Relaxed structures: CuZn(110) on MoN(0001) (δ-MoN structure)

The metal film is strained to fit the substrate, and the learned potential PET-MAD placed it. DFT then relaxed the substrate's upper half and the film's two nearest planes, with the rest of the film rigid.

The strained film alone (40 Cu and 40 Zn atoms), relaxed in r2SCAN+rVV10:
80
Lattice="5.7234 0 0 0 19.8266 0 0 0 29.5541" pbc="T T F"
Zn 5.093 5.268 17.548
Zn 2.248 1.322 17.582
Zn 5.117 1.266 17.595
Zn 2.251 5.244 17.598
Zn 2.24 9.208 17.584
Zn 5.114 9.225 17.596
Zn 2.247 13.208 17.595
Zn 5.117 13.169 17.581
Zn 2.255 17.127 17.592
Zn 5.109 17.186 17.587
Cu 3.713 3.272 17.843
Cu 0.813 7.229 17.84
Cu 3.683 7.241 17.849
Cu 3.662 11.205 17.84
Cu 0.778 15.174 17.84
Cu 0.867 19.136 17.845
Cu 3.635 19.142 17.841
Cu 0.79 3.284 17.854
Cu 0.839 11.201 17.854
Cu 3.719 15.168 17.866
Cu 0.828 1.291 19.785
Cu 3.679 1.291 19.784
Cu 0.811 5.253 19.781
Cu 3.694 5.257 19.777
Cu 0.827 9.221 19.788
Cu 3.676 9.216 19.781
Cu 0.818 13.183 19.786
Cu 3.686 13.186 19.785
Zn 2.252 15.166 19.847
Cu 3.685 17.149 19.787
Cu 0.821 17.152 19.782
Zn 5.114 19.137 19.847
Zn 2.255 3.28 19.859
Zn 5.113 3.268 19.883
Zn 2.249 7.23 19.87
Zn 5.116 7.243 19.871
Zn 2.254 11.205 19.878
Zn 5.111 11.198 19.861
Zn 5.118 15.169 19.89
Zn 2.254 19.132 19.889
Zn 2.253 1.291 21.926
Zn 5.115 1.291 21.926
Cu 0.822 3.274 21.926
Cu 3.684 3.274 21.926
Zn 2.253 5.256 21.926
Zn 5.115 5.256 21.926
Cu 0.822 7.239 21.926
Cu 3.684 7.239 21.926
Zn 2.253 9.222 21.926
Zn 5.115 9.222 21.926
Cu 0.822 11.204 21.926
Cu 3.684 11.204 21.926
Zn 2.253 13.187 21.926
Zn 5.115 13.187 21.926
Cu 0.822 15.17 21.926
Cu 3.684 15.17 21.926
Zn 2.253 17.152 21.926
Zn 5.115 17.152 21.926
Cu 0.822 19.135 21.926
Cu 3.684 19.135 21.926
Cu 0.822 1.291 23.981
Cu 3.684 1.291 23.981
Zn 2.253 3.274 23.981
Zn 5.115 3.274 23.981
Cu 0.822 5.256 23.981
Cu 3.684 5.256 23.981
Zn 2.253 7.239 23.981
Zn 5.115 7.239 23.981
Cu 0.822 9.222 23.981
Cu 3.684 9.222 23.981
Zn 2.253 11.204 23.981
Zn 5.115 11.204 23.981
Cu 0.822 13.187 23.981
Cu 3.684 13.187 23.981
Zn 2.253 15.17 23.981
Zn 5.115 15.17 23.981
Cu 0.822 17.152 23.981
Cu 3.684 17.152 23.981
Zn 2.253 19.135 23.981
Zn 5.115 19.135 23.981

The substrate's slab alone (64 Mo and 64 N atoms), relaxed in r2SCAN+rVV10:
128
Lattice="5.7234 0 0 0 19.8266 0 0 0 29.5541" pbc="T T F"
N 1.433 0.835 5.507
N 4.284 0.833 5.5
N 2.853 3.297 5.509
N 1.422 5.79 5.5
N 4.294 5.792 5.507
N 5.715 8.253 5.509
N 1.433 10.748 5.507
N 4.284 10.746 5.5
N 2.853 13.21 5.509
N 1.422 15.703 5.5
N 4.294 15.705 5.507
N 5.715 18.167 5.509
Mo 2.859 0.045 6.609
Mo 1.474 2.451 6.612
Mo 4.248 2.454 6.607
Mo 5.721 5.002 6.609
Mo 1.387 7.411 6.607
Mo 4.335 7.408 6.612
Mo 2.859 9.958 6.609
Mo 1.474 12.365 6.612
Mo 4.248 12.368 6.607
Mo 5.721 14.915 6.609
Mo 1.387 17.324 6.607
Mo 4.335 17.321 6.612
Mo 5.722 0 6.669
Mo 2.86 4.957 6.669
Mo 5.722 9.913 6.669
Mo 2.86 14.87 6.669
N 0.003 3.298 7.914
N 2.865 8.255 7.914
N 0.003 13.211 7.914
N 2.865 18.168 7.914
N 1.44 0.82 8.093
N 4.271 0.84 8.061
N 2.863 3.303 8.106
N 1.409 5.797 8.061
N 4.302 5.777 8.093
N 0.001 8.26 8.106
N 1.44 10.734 8.093
N 4.271 10.754 8.061
N 2.863 13.216 8.106
N 1.409 15.71 8.061
N 4.302 15.69 8.093
N 0.001 18.173 8.106
Mo 1.321 2.517 9.449
Mo 4.182 7.473 9.449
Mo 1.321 12.43 9.449
Mo 4.182 17.387 9.449
Mo 5.654 0.058 9.484
Mo 4.413 2.506 9.453
Mo 0.048 4.83 9.457
Mo 2.792 5.015 9.484
Mo 1.551 7.462 9.453
Mo 2.91 9.787 9.457
Mo 5.654 9.971 9.484
Mo 4.413 12.419 9.453
Mo 0.048 14.743 9.457
Mo 2.792 14.928 9.484
Mo 1.551 17.375 9.453
Mo 2.91 19.7 9.457
N 2.862 1.652 10.747
N 0 6.609 10.747
N 2.862 11.566 10.747
N 0 16.522 10.747
N 0 1.651 10.925
N 1.432 4.131 10.925
N 4.292 4.131 10.925
N 2.862 6.608 10.925
N 1.43 9.088 10.925
N 4.293 9.088 10.925
N 0 11.565 10.925
N 1.432 14.044 10.925
N 4.292 14.044 10.925
N 2.862 16.521 10.925
N 1.43 19.001 10.925
N 4.293 19.001 10.925
Mo 2.843 0.135 12.288
Mo 1.479 2.418 12.268
Mo 4.227 2.41 12.273
Mo 2.889 4.944 12.286
Mo 5.705 5.091 12.288
Mo 1.365 7.367 12.273
Mo 4.341 7.374 12.268
Mo 0.027 9.9 12.286
Mo 2.843 10.048 12.288
Mo 1.479 12.331 12.268
Mo 4.227 12.323 12.273
Mo 2.889 14.857 12.286
Mo 5.705 15.004 12.288
Mo 1.365 17.28 12.273
Mo 4.341 17.288 12.268
Mo 0.027 19.814 12.286
N 4.307 0.839 13.704
N 5.715 3.325 13.672
N 1.446 5.795 13.704
N 2.853 8.281 13.672
N 4.307 10.752 13.704
N 5.715 13.238 13.672
N 1.446 15.709 13.704
N 2.853 18.195 13.672
N 1.426 0.839 13.761
N 4.287 5.796 13.761
N 1.425 10.753 13.761
N 4.287 15.709 13.761
Mo 1.454 2.534 14.991
Mo 4.315 7.49 14.991
Mo 1.454 12.447 14.991
Mo 4.315 17.404 14.991
Mo 2.899 0.019 15.077
Mo 5.704 0.053 15.108
Mo 4.296 2.472 15.075
Mo 0.038 4.976 15.077
Mo 2.842 5.009 15.108
Mo 1.435 7.429 15.075
Mo 2.899 9.933 15.077
Mo 5.704 9.966 15.108
Mo 4.296 12.386 15.075
Mo 0.038 14.889 15.077
Mo 2.842 14.923 15.108
Mo 1.434 17.342 15.075
N 2.855 3.319 16.066
N 5.717 8.276 16.066
N 2.855 13.232 16.066
N 5.717 18.189 16.066
N 4.298 0.86 16.213
N 1.437 5.816 16.213
N 4.299 10.773 16.213
N 1.437 15.729 16.213

The strained film alone (40 Cu and 40 Zn atoms), relaxed in r2SCAN+rVV10:
80
Lattice="5.7234 0 0 0 19.8266 0 0 0 29.5541" pbc="T T F"
Zn 2.743 1.495 18.274
Zn 5.605 1.495 18.274
Zn 2.743 5.46 18.274
Zn 5.605 5.46 18.274
Zn 2.743 9.426 18.274
Zn 5.605 9.426 18.274
Zn 2.743 13.391 18.274
Zn 5.605 13.391 18.274
Zn 2.743 17.356 18.274
Zn 5.605 17.356 18.274
Cu 1.313 3.478 18.512
Cu 4.174 3.478 18.513
Cu 1.313 7.443 18.512
Cu 4.174 7.443 18.512
Cu 1.313 11.408 18.513
Cu 4.174 11.408 18.513
Cu 1.313 15.373 18.512
Cu 4.174 15.374 18.513
Cu 1.313 19.339 18.512
Cu 4.174 19.339 18.512
Cu 1.313 1.498 20.451
Cu 4.175 1.498 20.451
Zn 2.744 3.481 20.537
Zn 5.606 3.481 20.537
Cu 1.313 5.463 20.451
Cu 4.175 5.463 20.451
Zn 2.744 7.446 20.537
Zn 5.606 7.446 20.537
Cu 1.313 9.429 20.451
Cu 4.175 9.429 20.451
Zn 2.744 11.412 20.537
Zn 5.606 11.412 20.537
Cu 1.313 13.394 20.451
Cu 4.175 13.394 20.451
Zn 2.744 15.377 20.537
Zn 5.606 15.377 20.537
Cu 1.313 17.36 20.451
Cu 4.175 17.36 20.451
Zn 2.744 19.342 20.537
Zn 5.606 19.342 20.537
Zn 2.745 1.5 22.593
Zn 5.607 1.5 22.593
Cu 1.314 3.483 22.593
Cu 4.176 3.483 22.593
Zn 2.745 5.465 22.593
Zn 5.607 5.465 22.593
Cu 1.314 7.448 22.593
Cu 4.176 7.448 22.593
Zn 2.745 9.431 22.593
Zn 5.607 9.431 22.593
Cu 1.314 11.413 22.593
Cu 4.176 11.413 22.593
Zn 2.745 13.396 22.593
Zn 5.607 13.396 22.593
Cu 1.314 15.379 22.593
Cu 4.176 15.379 22.593
Zn 2.745 17.361 22.593
Zn 5.607 17.361 22.593
Cu 1.314 19.344 22.593
Cu 4.176 19.344 22.593
Cu 1.314 1.5 24.648
Cu 4.176 1.5 24.648
Zn 2.745 3.483 24.648
Zn 5.607 3.483 24.648
Cu 1.314 5.465 24.648
Cu 4.176 5.465 24.648
Zn 2.745 7.448 24.648
Zn 5.607 7.448 24.648
Cu 1.314 9.431 24.648
Cu 4.176 9.431 24.648
Zn 2.745 11.413 24.648
Zn 5.607 11.413 24.648
Cu 1.314 13.396 24.648
Cu 4.176 13.396 24.648
Zn 2.745 15.379 24.648
Zn 5.607 15.379 24.648
Cu 1.314 17.361 24.648
Cu 4.176 17.361 24.648
Zn 2.745 19.344 24.648
Zn 5.607 19.344 24.648
